Relaxed surfaces of Ge8Mg8Zn8Sn8AsN31 (P1)

Miller indices refer to the conventional cell with roughly a = 11.4 Å, b = 10.7 Å, c = 10.3 Å, alpha = 58.6°, beta = 56.4°, gamma = 90.0°. A slab's termination, or an adsorbate's site, needn't be the most stable one. Unless it was free, the lattice is the bulk crystal's, which may come from another functional.

A (101) slab (2 As, 16 Ge, 16 Mg, 62 N, 16 Sn and 16 Zn atoms), relaxed in r2SCAN with the first 64 atoms held:
128
Lattice="10.3129 0 0 4.736 9.1711 0 0 0 30.9108" pbc="T T F"
Mg 3.71 2.237 11.43
Mg 11.162 6.767 11.418
N 2.652 4.046 11.515
N 10.165 8.619 11.544
Zn 10.994 3.555 11.793
Zn 8.179 8.113 11.843
N 2.37 0.718 11.875
N 9.842 5.237 11.926
Zn 13.568 8.375 12.187
Zn 6.339 3.746 12.445
N 7.864 0.996 12.49
N 5.153 5.417 12.514
Ge 6.088 0.575 12.894
N 5.158 2.185 12.919
Ge 3.327 5.15 12.871
N 12.618 6.72 12.872
Ge 1.586 1.049 13.542
N 10.797 2.568 13.538
N 8.027 6.99 13.544
Ge 9.033 5.422 13.598
N 7.835 4.006 13.927
As 4.795 8.569 13.926
Sn 8.809 2.135 13.967
Sn 6.092 6.487 14.016
N 3.128 4.355 14.558
N 10.65 8.895 14.556
Sn 4.179 2.563 14.675
Sn 11.683 7.088 14.672
N 2.822 1.036 14.935
Mg 11.456 3.818 15.048
N 10.303 5.558 14.962
Mg 8.636 8.372 14.998
N 8.546 1.472 15.939
Mg 6.942 4.039 15.862
N 5.876 5.842 15.981
Zn 6.589 0.865 16.161
N 5.489 2.585 16.239
Zn 3.856 5.476 16.167
Mg 14.189 8.781 16.163
N 12.957 7.142 16.298
Zn 1.937 1.153 16.802
Zn 9.475 5.769 16.834
N 11.092 2.865 16.908
N 8.293 7.469 16.888
Ge 9.289 2.533 17.293
N 8.373 4.146 17.347
Ge 6.498 7.063 17.267
N 5.561 8.695 17.354
Ge 4.605 2.798 17.861
N 3.607 4.378 17.867
Ge 12.106 7.365 17.941
N 11.136 8.965 17.884
N 3.438 1.38 18.246
Sn 11.935 4.099 18.333
N 10.965 5.941 18.28
Sn 9.136 8.706 18.31
N 9.071 1.654 18.942
N 6.286 6.244 18.943
Sn 7.3 4.432 19.073
Sn 14.831 9.01 19.107
N 5.911 2.872 19.188
Mg 4.283 5.721 19.322
N 13.446 7.47 19.254
Mg 7.071 1.11 19.374
Mg 0.403 0.243 7.241
N 9.805 2.016 7.342
Mg 7.929 4.83 7.252
N 7.023 6.603 7.35
N 6.721 3.285 7.605
N 14.243 7.852 7.555
Zn 7.948 1.84 7.725
Zn 5.169 6.409 7.73
N 1.963 3.503 8.292
N 9.481 8.096 8.306
Zn 3.017 1.905 8.484
Zn 10.525 6.492 8.468
N 2 0.223 8.588
Ge 10.493 3.175 8.572
N 9.529 4.806 8.596
Ge 7.699 7.765 8.583
Ge 13.317 8.085 9.085
N 7.586 0.501 9.171
Ge 5.816 3.513 9.152
N 4.805 5.095 9.187
Sn 5.592 0.234 9.586
N 4.658 2.086 9.572
Sn 2.808 4.823 9.563
N 12.165 6.668 9.557
N 10.24 2.367 10.294
N 7.444 6.965 10.308
Sn 0.935 0.545 10.37
Sn 8.455 5.137 10.379
N 4.288 8.162 10.507
Mg 8.246 1.859 10.643
N 7.089 3.602 10.58
Mg 5.463 6.404 10.697
Mg 2.451 1.475 20.061
Mg 9.989 6.025 20.113
N 11.713 3.301 20.229
N 9.002 7.879 20.2
Zn 7.012 7.418 20.478
Zn 9.72 2.732 20.563
N 5.878 9.128 20.627
N 8.602 4.48 20.69
Zn 5.061 3.074 21.062
N 3.906 4.802 21.12
Zn 12.695 7.652 21.146
N 6.782 0.192 21.239
N 3.973 1.406 21.511
Ge 12.464 4.418 21.53
Ge 9.726 8.993 21.526
N 11.532 6.045 21.582
N 6.825 6.398 22.21
Ge 0.277 0.086 22.306
N 9.517 1.623 22.289
Ge 7.796 4.808 22.369
N 14.214 7.784 22.521
Sn 4.828 5.92 22.644
Sn 7.615 0.974 23.028
Sn 2.809 1.761 23.132
N 1.886 3.532 23.149
Sn 10.375 6.368 23.208
N 9.454 8.144 23.166
As 6.042 3.461 23.39
Mg 10.23 3.126 23.469
Mg 7.506 7.786 23.498
N 1.6 0.226 23.64
N 9.154 4.833 23.674

A (100) slab (2 As, 16 Ge, 16 Mg, 62 N, 16 Sn and 16 Zn atoms), relaxed in r2SCAN with the first 64 atoms held:
128
Lattice="10.3131 0 0 4.7371 9.1717 0 0 0 30.9937" pbc="T T F"
Mg 0.452 0.295 11.526
Mg 7.981 4.871 11.618
N 9.135 3.121 11.667
N 6.372 7.727 11.656
Sn 7.772 1.574 11.897
Sn 4.992 6.192 11.899
N 6.009 4.379 12.017
N 13.516 8.927 12.022
Sn 3.117 1.911 12.643
N 4.093 0.069 12.681
N 11.635 4.621 12.706
Sn 10.66 6.459 12.692
N 1.101 1.621 12.96
Ge 10.433 3.216 13.017
N 8.659 6.216 13.047
Ge 7.678 7.795 13.003
N 3.939 6.48 13.644
N 6.74 1.904 13.651
Ge 5.817 3.532 13.657
Ge 13.272 8.071 13.674
N 4.02 3.18 14.002
Zn 5.614 0.262 14.088
Zn 2.82 4.853 14.149
N 11.484 7.735 14.055
Zn 0.777 0.347 14.503
N 9.528 3.51 14.638
N 6.812 7.927 14.654
Zn 8.39 5.209 14.771
N 9.179 0.012 15.023
N 6.448 4.626 15.049
Mg 8.232 1.902 15.126
Mg 5.409 6.442 15.132
Mg 4.044 2.305 15.862
N 4.9 0.412 16.017
N 12.335 5.23 16.012
Mg 11.15 6.961 15.967
As 1.724 1.665 16.176
Sn 10.834 3.805 16.216
Sn 8.121 8.158 16.268
N 9.161 6.328 16.399
N 7.3 2.008 17.026
Sn 6.367 3.878 16.984
N 4.514 6.593 17.031
Sn 13.869 8.439 16.977
Ge 6.154 0.565 17.401
N 4.368 3.613 17.426
Ge 3.324 5.18 17.366
N 11.892 8.176 17.464
N 9.88 3.898 18.032
Ge 8.952 5.513 18.086
N 7.155 8.347 18.1
Ge 1.429 0.764 18.251
N 7.16 5.101 18.41
N 9.911 0.457 18.48
Zn 8.806 2.214 18.469
Zn 5.976 6.763 18.498
N 5.259 0.785 19.032
N 12.779 5.343 19.029
Zn 4.084 2.487 19.114
Zn 11.642 7.07 19.145
N 9.665 6.583 19.441
N 2.124 1.95 19.507
Mg 11.39 3.804 19.484
Mg 8.644 8.403 19.534
As 9.985 6.151 6.949
Sn 8.972 9.096 7.225
Mg 12.304 7.45 7.324
N 5.846 1.249 7.382
N 3.14 5.816 7.417
Mg 4.75 2.948 7.463
Sn 12.026 4.335 7.651
N 2.788 2.567 7.756
Sn 7.609 4.553 8.364
N 8.404 2.706 8.46
N 5.619 7.336 8.473
Sn 14.955 9.065 8.47
Ge 7.159 1.335 8.638
N 12.927 8.89 8.627
N 5.573 4.367 8.663
Ge 4.469 5.895 8.667
N 3.53 0.012 9.251
Ge 2.604 1.624 9.347
N 11.105 4.482 9.524
Ge 10.119 6.053 9.468
N 0.772 1.25 9.684
Zn 9.918 2.909 9.799
N 8.295 5.823 9.818
Zn 7.199 7.561 9.754
N 6.405 1.475 10.367
N 3.64 6.064 10.364
Zn 5.301 3.205 10.465
Zn 12.766 7.749 10.467
N 3.321 2.69 10.727
N 10.801 7.278 10.714
Mg 9.736 9.129 10.731
Mg 12.624 4.514 10.867
N 8.008 2.423 20.335
Mg 6.825 4.178 20.257
Mg 14.326 8.74 20.315
N 5.203 6.995 20.358
Sn 6.627 0.898 20.593
Sn 3.832 5.46 20.591
N 4.834 3.632 20.668
N 12.345 8.229 20.693
N 10.44 3.932 21.362
Sn 9.49 5.778 21.382
N 7.651 8.518 21.396
Sn 1.965 1.189 21.459
N 7.488 5.507 21.744
N 10.27 0.919 21.781
Ge 9.268 2.511 21.775
Ge 6.478 7.09 21.783
N 5.548 1.205 22.375
Ge 4.588 2.838 22.393
N 13.071 5.79 22.374
Ge 12.101 7.416 22.403
Zn 12.062 4.106 22.48
Zn 9.287 8.682 22.495
N 2.81 2.517 22.719
N 10.322 7.074 22.688
Zn 7.129 4.19 23.199
Zn 14.641 8.762 23.229
N 8.353 2.742 23.317
N 5.566 7.323 23.328
N 5.283 4.007 23.612
N 12.791 8.579 23.633
Mg 7.16 1.191 23.706
Mg 4.366 5.775 23.707

A (201) slab (2 As, 16 Ge, 16 Mg, 62 N, 16 Sn and 16 Zn atoms), relaxed in r2SCAN with the first 64 atoms held:
128
Lattice="10.7337 0 0 -0.0179 13.4073 0 0 0 23.9764" pbc="T T F"
N 4.756 6.682 9.921
N 10.117 6.65 9.861
Mg 2.663 6.67 10.021
N 4.777 13.327 10.012
Mg 2.649 13.394 10.04
N 10.112 13.399 9.987
Ge 2.659 3.366 10.138
Mg 8.009 6.715 10.051
Ge 8.03 10.033 10.11
Ge 2.686 10.062 10.116
N 9.903 10.078 10.073
Mg 8.027 13.394 10.106
N 4.541 3.386 10.235
Ge 8.072 3.359 10.178
N 4.545 10.047 10.161
N 9.926 3.352 10.255
Zn 0.089 8.362 10.638
N 2.123 8.479 10.936
N 7.309 8.51 10.941
Zn 0.007 1.661 11.023
Zn 5.355 1.661 10.981
N 2.073 1.793 10.983
N 7.419 1.806 10.998
N 2.07 4.915 11.02
N 7.435 4.918 11.015
Zn 5.266 8.355 10.983
N 2.05 11.59 10.997
N 7.454 11.572 11.014
Sn 10.702 11.709 11.048
Sn -0.005 5.057 11.07
Sn 5.352 5.078 11.097
Sn 5.377 11.673 11.082
Sn 2.692 1.678 12.949
As 10.189 8.413 12.879
N 4.769 1.533 12.989
N 10.113 1.563 13.008
Sn 8.036 1.695 12.965
Zn 2.684 4.981 13.004
Zn 8.041 5.042 13.018
N 10.116 5.058 13.047
N 4.719 5.151 13.034
N 4.711 8.241 13.027
Sn 2.606 8.374 12.967
Sn 7.735 8.451 12.965
Zn 2.674 11.743 12.976
Zn 8.034 11.701 13.021
N 4.715 11.829 13.006
N 10.087 11.915 13.01
N 1.875 0 13.822
N 7.16 6.688 13.849
Ge 5.357 13.371 13.822
N 7.225 13.4 13.806
Ge 0.004 0.039 13.863
Mg 5.341 3.359 13.895
N 1.943 6.631 13.889
Ge 5.298 6.689 13.919
Mg 10.718 3.298 13.963
Ge 0.072 6.519 13.991
Mg 5.203 10.065 14.015
N 2.079 3.326 14.051
N 7.441 3.357 14.063
N 2.176 10.086 14.098
N 7.297 10.122 14.123
Mg 0.114 10.378 14.144
As 4.974 1.506 6.456
Sn 2.634 1.713 7.323
N 4.688 5.125 7.309
N 10.052 5.071 7.265
N 10.083 11.856 7.296
Sn 8.037 1.651 7.444
N 4.713 8.251 7.406
Sn 8.121 8.334 7.419
N 10.099 8.255 7.381
Sn 2.743 8.351 7.441
N 4.649 11.683 7.386
N 10.029 1.578 7.49
Zn 2.829 5.024 7.567
Zn 8.193 5.032 7.58
Zn 8.229 11.736 7.583
Zn 2.781 11.772 7.592
Ge 10.655 6.569 8.013
N 1.811 6.667 8.048
N 1.821 0.02 8.096
Ge 5.287 6.611 8.08
N 7.183 6.675 8.073
Mg 10.681 10.125 8.081
Ge 10.628 13.338 8.131
Mg 10.641 3.401 8.215
Mg 5.354 3.507 8.24
Mg 5.335 10.021 8.19
Ge 5.307 13.142 8.155
N 7.196 13.326 8.152
N 2.011 10.05 8.328
N 7.412 10.044 8.304
N 2.002 3.37 8.363
N 7.422 3.37 8.403
N 4.702 13.382 15.628
N 4.706 6.7 15.728
N 10.072 13.405 15.66
Mg 2.634 0.034 15.825
Mg 8.014 0.05 15.829
N 10.107 6.628 15.754
Mg 8.015 6.742 15.841
Ge 2.611 3.24 15.9
Ge 7.973 3.247 15.911
N 4.504 3.316 15.877
N 9.868 3.299 15.931
Mg 2.633 6.742 15.911
Ge 7.955 9.978 15.931
Ge 2.598 9.963 15.975
N 4.49 10.028 16.03
N 9.849 10.077 15.964
Zn 0.156 1.671 16.428
Zn 5.509 1.675 16.368
Zn 0.104 8.403 16.402
Zn 5.529 8.389 16.466
N 1.953 11.626 16.531
N 2.037 4.885 16.585
N 7.41 4.908 16.586
Sn 5.436 4.968 16.555
N 7.423 11.64 16.637
Sn 5.449 11.718 16.566
N 2.024 1.743 16.672
N 7.366 1.749 16.666
Sn 0.056 4.93 16.693
N 1.969 8.462 16.691
N 7.399 8.457 16.679
Sn 10.709 11.757 16.752

A (001) slab (2 As, 16 Ge, 16 Mg, 62 N, 16 Sn and 16 Zn atoms), relaxed in r2SCAN with the first 63 atoms held:
128
Lattice="10.7337 0 0 -0.0009 11.4389 0 0 0 26.2331" pbc="T T F"
Ge 2.715 1.035 10.543
Ge 8.036 0.995 10.536
N 9.917 1.091 10.516
Mg 10.717 4.752 10.543
N 2.083 4.919 10.546
N 9.921 6.649 10.528
Ge 2.704 6.692 10.544
Mg 5.22 10.591 10.541
N 2.194 10.674 10.52
N 7.315 10.699 10.484
N 4.568 1.111 10.551
Mg 5.36 4.82 10.605
N 7.455 4.908 10.577
N 4.563 6.737 10.559
Ge 8.048 6.686 10.573
N 7.45 1.839 12.109
N 2.062 1.854 12.097
N 2.141 7.511 12.127
N 7.327 7.517 12.097
Zn 10.731 1.838 12.241
Zn 5.383 1.879 12.241
Sn 2.678 3.821 12.208
Sn 8.069 3.805 12.224
Zn 0.107 7.213 12.244
Sn 2.624 9.543 12.232
Sn 7.753 9.541 12.155
As 10.207 9.455 12.193
N 4.756 3.864 12.34
Zn 5.284 7.559 12.251
N 10.146 3.845 12.369
N 4.729 9.603 12.365
N 4.773 0.843 13.911
Mg 8.043 0.896 13.916
Mg 2.687 0.962 13.916
Ge 0.017 4.678 13.939
N 1.885 4.662 13.91
Ge 5.38 4.719 13.864
N 7.251 4.678 13.902
N 4.774 6.497 13.924
Mg 2.681 6.596 13.936
Mg 8.027 6.627 13.891
N 7.178 10.424 13.918
Ge 5.316 10.495 13.917
N 10.171 0.869 13.982
N 10.135 6.436 13.956
N 1.961 10.465 13.975
Ge 0.09 10.567 14.087
N 4.747 3.866 15.395
N 10.109 3.862 15.481
Sn 0.013 7.645 15.549
Sn 5.37 7.672 15.528
N 4.737 9.609 15.455
N 10.134 9.622 15.548
Sn 0.038 1.938 15.636
Sn 5.363 1.904 15.601
Zn 8.068 3.832 15.567
Zn 2.694 3.877 15.609
Zn 2.702 9.579 15.625
Zn 8.059 9.594 15.565
N 2.114 1.87 15.738
N 7.444 1.853 15.719
N 2.088 7.595 15.691
N 7.453 7.591 15.688
N 10.107 0.811 7.209
N 1.886 4.711 7.211
N 7.246 4.715 7.226
N 1.889 10.423 7.193
N 7.249 10.398 7.19
Mg 2.757 0.771 7.337
N 4.757 0.804 7.275
Mg 8.1 0.76 7.317
Mg 2.741 6.507 7.345
N 4.746 6.546 7.279
Mg 8.122 6.503 7.343
N 10.127 6.562 7.257
Ge 0.175 10.644 7.404
Ge 0.193 4.972 7.512
Ge 5.553 4.958 7.54
Ge 5.563 10.65 7.525
N 10.069 3.885 8.722
N 4.704 9.575 8.745
N 10.064 9.597 8.662
Sn 10.727 1.961 8.801
Zn 2.672 3.842 8.814
N 4.711 3.883 8.773
Zn 8.029 3.852 8.832
Zn 2.675 9.538 8.792
Zn 8.022 9.572 8.829
Sn 5.394 1.953 8.854
Sn 5.391 7.65 8.89
Sn 10.722 7.66 8.898
N 2.069 1.867 8.984
N 7.462 1.876 8.98
N 2.066 7.586 9.02
N 7.467 7.581 9.022
Mg 0.131 10.733 10.26
Mg 5.369 4.868 17.205
N 7.45 4.944 17.222
Ge 2.688 6.72 17.249
N 4.551 6.749 17.193
Ge 8.058 6.713 17.234
N 9.924 6.755 17.223
Ge 2.686 1.02 17.309
Ge 8.056 0.99 17.272
N 9.923 1.015 17.278
N 4.559 1.053 17.307
N 2.081 4.946 17.268
Mg 10.716 4.86 17.289
Mg 5.359 10.563 17.31
N 2.091 10.682 17.314
N 7.439 10.664 17.269
Mg 0.005 10.567 17.387
N 1.979 1.925 18.748
N 7.373 1.888 18.736
Zn 0.059 2.089 18.721
N 2 7.6 18.728
N 7.378 7.573 18.728
Zn 5.459 7.737 18.686
Zn 0.079 7.799 18.689
Zn 5.436 2.038 18.799
Sn 8.189 3.746 18.756
Sn 2.867 9.432 18.783
Sn 8.199 9.426 18.757
Sn 2.722 3.806 18.894
N 10.141 3.876 18.986
N 4.815 9.529 18.986
N 10.136 9.558 19.048
As 4.964 4.134 19.89
